Relaxed structures: P-4m2 Si3Ge(110) [diamond structure (100)] on Pm-3m PbTiO3(100)

1 cell of Si3Ge(110) on 2 of PbTiO3(100), with [001] along [011]; the film is strained by +1.6% and +1.1% in the plane and −1.2% along its normal. The learned potential PET-MAD placed the film on the substrate, for up to three pairs of terminations. DFT then relaxed up to 6 Å on each side of the interface, with the rest of the substrate held and the rest of the film rigid, and the same atoms of each slab alone.

The interface (Ge9H4O30Pb10Si27Ti10), relaxed in r2SCAN+rVV10:
90
Lattice="3.9296 3.9296 0 -3.9296 3.9296 0 0 0 57.6" pbc="T T F"
O 1.829 1.958 6.68
Pb -3.491 3.977 6.695
Pb 0.438 3.977 6.695
O 1.829 5.888 6.68
O -0.039 1.934 8.601
Ti -1.837 1.986 8.554
O -2.087 3.921 8.563
O 1.842 3.921 8.563
Ti -1.837 5.916 8.554
O -0.039 5.864 8.601
O 1.879 1.951 10.577
Pb -3.72 3.962 10.609
Pb 0.21 3.962 10.609
O 1.879 5.88 10.577
Ti -1.965 1.965 12.537
O 0 1.965 12.537
Ti 1.965 1.965 12.537
O -1.965 3.93 12.537
O 1.965 3.93 12.537
O 0 5.894 12.537
Pb 0 0 14.502
O -1.965 1.965 14.502
O 1.965 1.965 14.502
Pb 0 3.93 14.502
Ti -1.965 1.965 16.467
O 0 1.965 16.467
Ti 1.965 1.965 16.467
O -1.965 3.93 16.467
O 1.965 3.93 16.467
O 0 5.894 16.467
Pb 0 0 18.432
O -1.965 1.965 18.432
O 1.965 1.965 18.432
Pb 0 3.93 18.432
O 0.007 5.988 20.321
O -1.928 3.967 20.387
O 1.948 3.968 20.391
Ti -1.962 5.827 20.386
Ti 1.944 5.828 20.379
O 0.008 1.997 20.486
Pb -0.01 7.691 22.335
Pb -0.009 3.809 22.379
O -1.79 5.962 22.369
O 1.805 5.97 22.367
O 0.005 1.979 24.088
O -1.952 3.966 24.297
O 1.963 3.966 24.289
Ti -2.084 5.74 24.286
Ti 2.09 5.741 24.268
O 0.004 5.959 24.67
Si 0.012 6.061 26.312
Ge -1.632 2.089 26.997
Si 1.731 2.087 27.034
Si 1.949 4.044 28.398
Si -1.906 4.067 28.4
Ge 0.021 0.099 29.752
Si 0.022 4.059 29.782
Si 0.052 2.091 31.11
Si 0.002 5.997 31.13
Ge -1.938 2.079 32.47
Si 1.99 2.08 32.489
Si 1.961 4.033 33.831
Si -1.91 4.056 33.83
Ge 0.027 0.114 35.172
Si 0.026 4.045 35.191
Si 0.055 2.092 36.532
Si -0.004 5.998 36.534
Ge -1.938 2.079 37.875
Si 1.99 2.08 37.894
Si 1.961 4.033 39.236
Si -1.91 4.056 39.235
Ge 0.027 0.114 40.577
Si 0.026 4.045 40.596
Si 0.055 2.092 41.937
Si -0.004 5.998 41.939
Ge -1.938 2.079 43.28
Si 1.99 2.08 43.299
Si 1.972 4.023 44.636
Si -1.917 4.068 44.646
Ge 0.017 0.118 46.001
Si 0.036 4.048 45.983
Si 0.031 2.117 47.347
Si 0.02 5.981 47.347
Si 1.992 2.022 48.65
Ge -1.94 2.188 48.701
H 2.017 3.191 49.564
H 2.023 4.945 49.679
Si -1.977 4.11 50.05
H -3.2 4.111 50.899
H -0.783 4.109 50.94

The strained slab of P-4m2 Si3Ge(110) [diamond structure (100)] alone (Ge9H4Si27), relaxed in r2SCAN+rVV10:
40
Lattice="3.9296 3.9296 0 -3.9296 3.9296 0 0 0 40.32" pbc="T T F"
Si -0.071 4.914 7.686
Ge 1.49 6.014 9.043
Si -1.442 6.002 9.15
Si -1.954 4.049 10.399
Si 2.017 4.045 10.39
Si 0.033 3.974 11.739
Ge 0.03 0.17 11.81
Si 0.007 5.97 13.091
Si 0.062 2.109 13.182
Ge -1.93 2.073 14.483
Si 1.999 2.074 14.502
Si 1.969 4.027 15.845
Si -1.901 4.051 15.844
Ge 0.035 0.108 17.186
Si 0.034 4.039 17.205
Si 0.063 2.086 18.546
Si 0.004 5.992 18.547
Ge -1.93 2.073 19.888
Si 1.999 2.074 19.907
Si 1.969 4.027 21.25
Si -1.901 4.051 21.249
Ge 0.035 0.108 22.591
Si 0.034 4.039 22.61
Si 0.063 2.086 23.951
Si 0.004 5.992 23.952
Ge -1.93 2.073 25.294
Si 1.999 2.074 25.313
Si 1.98 4.017 26.65
Si -1.909 4.062 26.659
Ge 0.026 0.112 28.014
Si 0.044 4.042 27.997
Si 0.039 2.111 29.361
Si 0.029 5.975 29.36
Si 2 2.017 30.663
Ge -1.932 2.182 30.714
H 2.026 3.185 31.578
H 2.031 4.939 31.693
Si -1.969 4.104 32.063
H -3.192 4.105 32.913
H -0.775 4.104 32.954

The interface (Ge9H4O30Pb10Si27Ti10), relaxed in r2SCAN+rVV10:
90
Lattice="3.9296 3.9296 0 -3.9296 3.9296 0 0 0 57.6" pbc="T T F"
O 0.057 2.022 6.567
O -1.902 3.98 6.572
O 2.028 3.98 6.572
O 0.057 5.951 6.567
Ti 1.885 1.895 6.712
Ti 1.885 5.824 6.712
Pb -0.122 3.829 8.403
Pb 3.807 3.829 8.403
O -1.912 2.011 8.536
O -1.912 5.941 8.536
O 0.043 2.012 10.534
O -1.908 3.965 10.536
O 2.021 3.965 10.536
O 0.042 5.941 10.534
Ti 1.895 1.903 10.556
Ti 1.895 5.833 10.556
Pb 0 0 12.477
O -1.965 1.965 12.477
O 1.965 1.965 12.477
Pb 0 3.93 12.477
Ti -1.965 1.965 14.442
O 0 1.965 14.442
Ti 1.965 1.965 14.442
O -1.965 3.93 14.442
O 1.965 3.93 14.442
O 0 5.894 14.442
Pb 0 0 16.406
O -1.965 1.965 16.406
O 1.965 1.965 16.406
Pb 0 3.93 16.406
Ti -1.965 1.965 18.371
O 0 1.965 18.371
Ti 1.965 1.965 18.371
O -1.965 3.93 18.371
O 1.965 3.93 18.371
O 0 5.894 18.371
Pb 0.049 0.168 20.316
Pb -0.046 4.104 20.327
O -1.955 5.796 20.353
O 1.959 5.846 20.366
Ti -1.965 2.035 22.236
O -2.043 3.845 22.306
O -0.024 1.92 22.369
Ti 1.967 2.106 22.357
O 2.037 3.925 22.385
O 0.028 5.728 22.373
O -1.959 5.672 24.164
Pb 0.132 0.319 24.26
Pb -0.13 4.29 24.367
O -1.963 1.974 24.548
Si -1.924 1.97 26.21
Ge 0.351 1.785 27.048
Si -0.163 5.705 27.125
Si 0.098 3.76 28.485
Si 0 7.682 28.473
Ge -1.918 3.724 29.827
Si 2.016 3.753 29.876
Si -1.885 5.714 31.196
Si 1.992 5.696 31.215
Ge 0.054 1.776 32.556
Si 0.053 5.707 32.575
Si 0.083 3.754 33.916
Si 0.024 7.66 33.917
Ge -1.91 3.741 35.258
Si 2.018 3.742 35.278
Si -1.882 5.718 36.619
Si 1.989 5.695 36.62
Ge 0.054 1.776 37.961
Si 0.053 5.707 37.98
Si 0.083 3.754 39.321
Si 0.024 7.66 39.322
Ge -1.91 3.741 40.663
Si 2.018 3.742 40.683
Si -1.882 5.718 42.024
Si 1.989 5.695 42.025
Ge 0.054 1.776 43.366
Si 0.053 5.707 43.385
Si 0.075 3.765 44.732
Si 0.035 7.649 44.722
Ge -1.92 3.744 46.087
Si 2.028 3.745 46.069
Si -1.906 5.744 47.434
Si 2.013 5.678 47.433
Si 0.054 5.649 48.736
Ge 0.052 1.885 48.787
H 0.08 6.818 49.65
H 0.085 0.713 49.765
Si 0.015 3.807 50.136
H -1.207 3.808 50.985
H 1.209 3.807 51.026
